Relaxed point defects in TaW3 (Fm-3m)

Each is one defect in a periodic cell, named by the atoms that it adds and removes. Nearby atoms may have rearranged, and its site needn't be the most stable one. Unless it was free, the lattice is the bulk crystal's, which may come from another functional.

One interstitial H atom (HTa8W24), relaxed in r2SCAN with the lattice free:
33
Lattice="6.4013 -0.0042 -6.4013 -6.3971 -6.4004 0 -6.4013 0.0042 -6.4013" pbc="T T T"
W -4.82 -4.807 -11.188
W -1.621 -1.603 -11.185
W -3.162 -3.241 -9.584
Ta -0.014 -3.205 -9.584
H -4.774 -2.347 -9.584
W -0.025 -0.004 -9.584
Ta 3.177 -0.009 -9.584
W -8.029 -4.805 -7.98
W -4.82 -4.807 -7.98
W -1.614 -4.808 -7.984
W -1.621 -1.603 -7.983
W 1.578 -1.6 -7.985
W -4.825 -1.576 -7.931
W -9.621 -6.396 -6.377
Ta -6.425 -6.396 -6.391
W -3.22 -6.4 -6.39
Ta -0.024 -6.4 -6.376
W -6.425 -3.198 -6.38
Ta -3.22 -3.202 -6.382
W -0.024 -3.202 -6.387
Ta 3.182 -3.207 -6.385
W -8.015 -4.804 -4.783
W -4.821 -4.801 -4.784
W -1.627 -4.809 -4.788
W -4.823 -1.596 -4.782
W -1.623 -1.601 -4.785
W 1.577 -1.58 -4.836
W -6.43 -6.391 -3.183
Ta -3.215 -6.399 -3.183
W -3.224 -3.206 -3.183
Ta -0.062 -3.226 -3.183
W -4.821 -4.801 -1.582
W -1.623 -1.601 -1.581

One interstitial Cl atom (ClTa16W48), relaxed in r2SCAN with the lattice free:
65
Lattice="-6.4753 6.4066 6.4066 -6.4752 -6.4063 6.4062 6.4752 -6.4062 6.4063" pbc="T T T"
Ta -3.235 -0.006 3.204
W -3.235 3.181 3.207
W -4.824 -1.608 4.801
W -1.597 -1.598 4.796
W 1.603 -1.598 4.796
W -1.614 1.589 4.799
Ta -3.163 -3.173 6.444
W 0.003 -3.205 6.411
Ta 3.168 -3.173 6.444
W -3.235 -0.003 6.391
Ta -3.235 3.184 6.394
W -6.473 -3.13 6.487
Ta -6.473 6.339 6.456
W -4.824 -4.816 8.008
W -1.597 -4.82 8.019
W 1.603 -4.82 8.019
W 4.829 -4.816 8.009
W -8.082 -1.619 7.998
W -4.863 -1.619 7.998
W -1.607 -1.609 8.007
W 1.612 -1.609 8.007
W -8.073 1.592 7.986
W -4.873 1.592 7.986
W -1.646 1.588 7.996
W -4.854 4.796 7.999
W 0.003 -0.099 9.518
W -6.473 -6.405 9.601
Ta -3.235 -6.412 9.61
W 0.003 -6.421 9.618
Ta -6.473 -3.228 9.611
W -3.235 -3.225 9.613
Ta 0.003 -3.222 9.616
Ta -9.638 -0.056 9.561
Ta -3.307 -0.056 9.561
W -6.473 -0.023 9.594
W -9.633 3.234 9.561
Ta -6.473 3.208 9.587
W -3.312 3.234 9.561
W -1.646 -8.014 11.207
W -4.856 -4.817 11.206
W -1.614 -4.817 11.206
W 1.619 -4.817 11.206
W -11.299 -1.62 11.204
W -8.073 -1.63 11.208
W -4.873 -1.63 11.208
W -1.646 -1.62 11.204
W -10.823 1.589 11.206
W -8.022 1.589 11.206
W -4.923 1.589 11.206
W -2.122 1.589 11.206
Ta -6.473 -6.406 12.8
W -3.235 -6.409 12.798
Ta 0.003 -6.412 12.795
W -6.473 -3.23 12.81
Ta -3.235 -3.222 12.801
W 0.003 -3.213 12.793
Ta -6.473 -0.03 12.825
W -9.633 -0.055 12.85
W -3.312 -0.055 12.85
W -4.824 -4.819 14.403
W -8.091 -1.617 14.412
W -4.854 -1.617 14.412
W -1.616 -1.611 14.405
Ta -6.473 -3.161 15.956
Cl -6.473 -4.817 17.612

One interstitial B atom (BTa16W48), relaxed in r2SCAN with the lattice free:
65
Lattice="-6.4577 6.3839 6.3839 -6.4577 -6.3839 6.3839 6.4577 -6.3839 6.3839" pbc="T T T"
W -0.026 0 3.185
W -4.842 -1.613 4.795
W -1.613 -1.593 4.787
W -4.842 1.613 4.795
W -1.613 1.593 4.787
Ta -3.211 -3.205 6.378
W 0.021 -3.175 6.378
Ta -6.452 0 6.378
W -3.232 0 6.378
W -4.858 -4.82 7.942
W -1.547 -4.756 8.007
W 1.62 -4.771 7.992
W 4.783 -4.752 8.011
W -4.842 -1.613 7.962
W -1.613 -1.593 7.97
W -4.842 1.613 7.962
W -1.613 1.593 7.97
Ta -3.211 -6.384 9.557
W 0.021 -6.384 9.587
Ta 3.213 -6.384 9.589
W -9.687 -3.186 9.577
Ta -6.452 -3.202 9.56
W -3.229 -3.199 9.563
Ta 0.006 -3.182 9.58
Ta -9.668 0 9.583
W -6.437 0 9.553
Ta -3.244 0 9.551
W -0.026 0 9.572
W -9.687 3.185 9.577
Ta -6.452 3.202 9.56
W -4.842 -7.968 11.149
W -4.842 -4.801 11.149
W -8.005 -1.629 11.134
W -4.837 -1.614 11.149
W -1.674 -1.633 11.129
W -8.005 1.628 11.134
W -4.837 1.613 11.149
W -1.674 1.632 11.129
W -1.613 -7.976 11.169
W -1.613 -4.793 11.169
W -11.315 -1.565 11.198
W -11.315 1.564 11.198
Ta -3.244 -9.557 12.762
W -0.026 -9.578 12.762
Ta -6.452 -6.384 12.762
W -3.232 -6.384 12.762
Ta -9.668 -3.179 12.762
W -6.437 -3.209 12.762
Ta -3.244 -3.211 12.762
W -0.026 -3.191 12.762
B -11.241 0 12.762
W -9.257 0 12.762
Ta -6.38 0 12.762
W -3.292 0 12.762
Ta -0.366 0 12.762
W -11.315 -1.565 14.326
W -4.842 -7.968 14.375
W -1.613 -7.976 14.355
W -4.842 -4.801 14.375
W -1.613 -4.793 14.355
W -8.005 -1.629 14.391
W -4.837 -1.614 14.376
W -1.674 -1.633 14.395
W -9.687 -3.186 15.947
Ta -6.452 -3.202 15.964

One interstitial O atom (OTa16W48), relaxed in r2SCAN with the lattice free:
65
Lattice="6.4451 -6.3824 -6.3824 6.4451 6.3824 6.3824 6.4451 -6.3917 6.3917" pbc="T T T"
W 8.063 -7.989 -1.609
W 4.854 -4.806 -1.614
W 8.054 -4.806 -1.614
Ta 9.677 -9.586 -0.013
W 9.677 -6.399 -0.019
Ta 3.276 -3.223 0.007
W 6.454 -3.208 -0.008
Ta 9.632 -3.223 0.007
W 12.899 -3.241 0.026
W 8.082 -7.989 1.589
W 11.299 -7.995 1.575
W 4.853 -4.806 1.59
W 8.055 -4.806 1.59
W 11.298 -4.79 1.574
W 1.637 -1.607 1.575
W 4.854 -1.601 1.59
W 8.054 -1.601 1.59
W 11.271 -1.607 1.575
W 6.454 -6.355 3.139
W 9.723 -9.608 3.164
Ta 12.899 -9.604 3.168
Ta 9.72 -6.373 3.158
W 12.899 -6.388 3.173
W 3.231 -3.197 3.184
Ta 6.454 -3.2 3.186
W 9.677 -3.197 3.184
Ta 12.899 -3.194 3.18
Ta 3.231 -0.01 3.177
W 6.454 0.008 3.186
Ta 9.677 -0.01 3.177
W 12.899 -0.019 3.158
W 8.391 -7.994 4.778
W 11.334 -7.994 4.778
W 14.464 -7.994 4.778
W 17.407 -7.994 4.778
W 8.082 -4.805 4.773
W 11.299 -4.79 4.779
W 14.499 -4.79 4.779
W 4.845 -1.607 4.774
W 8.063 -1.607 4.774
W 11.29 -1.607 4.774
W 4.826 1.592 4.774
W 8.082 1.592 4.774
W 9.723 -6.38 6.393
Ta 12.899 -6.384 6.389
W 16.076 -6.38 6.393
W 6.454 -3.222 6.362
Ta 9.677 -3.203 6.37
W 12.899 -3.195 6.389
Ta 6.454 -0.013 6.361
W 9.676 -0.017 6.364
Ta 12.899 -0.02 6.367
W 8.059 -4.814 7.958
W 11.294 -4.791 7.981
W 14.504 -4.791 7.981
W 17.739 -4.814 7.958
W 8.054 -1.612 7.957
W 11.271 -1.607 7.972
W 8.055 1.593 7.957
W 9.63 -3.226 9.546
Ta 9.633 0.009 9.54
Ta 12.899 -3.19 9.582
O 12.899 -1.61 11.16
W 11.271 1.577 11.156
Ta 12.899 -0.033 12.739

One interstitial C atom (CTa16W48), relaxed in r2SCAN with the lattice free:
65
Lattice="-6.4428 6.3881 6.3881 -6.4428 -6.3861 6.3861 6.4428 -6.3861 6.3861" pbc="T T T"
Ta -3.219 -0.009 3.191
W 0.003 -0.001 3.172
W -3.219 3.176 3.194
W -4.808 -1.614 4.786
W -1.595 -1.594 4.782
W 1.6 -1.594 4.782
W -1.604 1.585 4.785
Ta -3.165 -3.174 6.413
W 0.003 -3.194 6.392
Ta 3.17 -3.174 6.413
W -3.219 -0.007 6.376
Ta 0.003 -0.001 6.391
Ta -3.219 3.179 6.379
W -4.808 -4.8 7.972
W -1.595 -4.804 7.992
W 1.6 -4.804 7.992
W 4.814 -4.8 7.972
W -4.837 -1.618 7.968
W -1.601 -1.598 7.988
W 1.606 -1.598 7.988
W -4.843 1.588 7.964
W -1.629 1.584 7.984
W -4.831 4.787 7.971
Ta -9.608 -0.043 9.543
Ta -3.272 -0.043 9.543
W -9.608 3.21 9.548
W -3.272 3.21 9.548
Ta -3.219 -6.395 9.577
W 0.003 -6.415 9.585
Ta -6.44 -3.215 9.565
W -3.219 -3.21 9.58
Ta 0.003 -3.195 9.585
W -6.44 -0.022 9.564
Ta -6.44 3.198 9.56
W -1.629 -8.001 11.172
W -4.833 -4.801 11.171
W -1.604 -4.801 11.171
W 1.61 -4.801 11.171
W -11.251 -1.602 11.17
W -8.037 -1.622 11.174
W -4.843 -1.622 11.174
W -1.629 -1.602 11.17
W -10.949 1.586 11.172
W -8.004 1.586 11.172
W -4.876 1.586 11.172
W -1.932 1.586 11.172
W 0.003 -9.607 12.752
W -3.219 -6.393 12.763
Ta 0.003 -6.408 12.757
W -6.44 -3.215 12.785
Ta -3.219 -3.207 12.765
W 0.003 -3.188 12.757
W -9.608 -0.039 12.797
Ta -6.44 -0.026 12.784
W -3.272 -0.039 12.797
W -1.601 -8.004 14.354
W -4.808 -4.803 14.37
W -1.595 -4.799 14.35
W -8.049 -1.615 14.373
W -4.831 -1.615 14.373
W -1.606 -1.599 14.357
W -6.44 -6.382 15.976
Ta -6.44 -3.233 15.991
C -6.44 -4.8 17.558
Ta -6.44 -6.368 19.126

One interstitial F atom (FTa16W48), relaxed in r2SCAN with the lattice free:
65
Lattice="-6.3906 6.4292 6.3953 -6.3906 -6.4292 6.3954 6.4122 -6.4292 6.417" pbc="T T T"
W -1.599 -1.611 1.609
W 1.607 -1.624 1.644
Ta 0.005 -3.218 3.216
W 3.199 -3.22 3.226
Ta -3.186 0 3.203
W -1.589 -4.817 4.812
W 1.612 -4.823 4.817
W -4.793 -1.567 4.808
W -1.59 -1.603 4.813
W 1.607 -1.607 4.82
W -4.793 1.566 4.808
W -1.59 1.603 4.813
Ta 0.037 -6.43 6.414
W 3.216 -6.43 6.413
W -6.403 -3.19 6.411
Ta -3.178 -3.2 6.42
W 0.017 -3.213 6.408
Ta 3.21 -3.215 6.419
Ta -6.4 0 6.418
W -3.188 0 6.414
Ta 0.011 0 6.407
W -6.403 3.189 6.411
Ta -3.178 3.199 6.42
Ta 6.33 -6.43 6.471
W -3.007 -6.43 6.56
W -1.568 -8.038 8.032
W 1.622 -8.029 8.011
W -7.989 -4.819 8.004
W -4.783 -4.806 8.039
W -1.568 -4.821 8.032
W 1.622 -4.83 8.011
W -7.996 -1.6 8.013
W -4.789 -1.602 8.013
W -1.589 -1.604 8.015
W 1.607 -1.61 8.016
W -7.996 1.599 8.013
W -4.789 1.602 8.013
W -1.589 1.603 8.015
W -0.031 0 9.548
Ta -0.002 -9.601 9.594
W 3.224 -9.604 9.606
W -6.377 -6.43 9.61
Ta -3.186 -6.43 9.64
W 0.022 -6.43 9.628
Ta -0.002 -3.259 9.594
W 3.224 -3.255 9.606
Ta -6.385 -3.212 9.612
W -3.192 -3.21 9.622
W -6.385 0 9.617
Ta -3.19 0 9.616
W -1.576 -11.247 11.21
W 1.599 -10.961 11.155
W -1.587 -8.031 11.23
W -4.784 -4.823 11.215
W -1.587 -4.828 11.23
W 1.599 -1.898 11.155
W -7.979 -1.613 11.208
W -4.779 -1.607 11.213
W -1.576 -1.612 11.21
F -11.071 0 11.742
W -3.191 -6.43 12.823
W -6.373 -3.217 12.803
Ta -3.18 -3.215 12.814
W -4.784 -4.82 14.411
Ta -3.165 -6.43 15.985
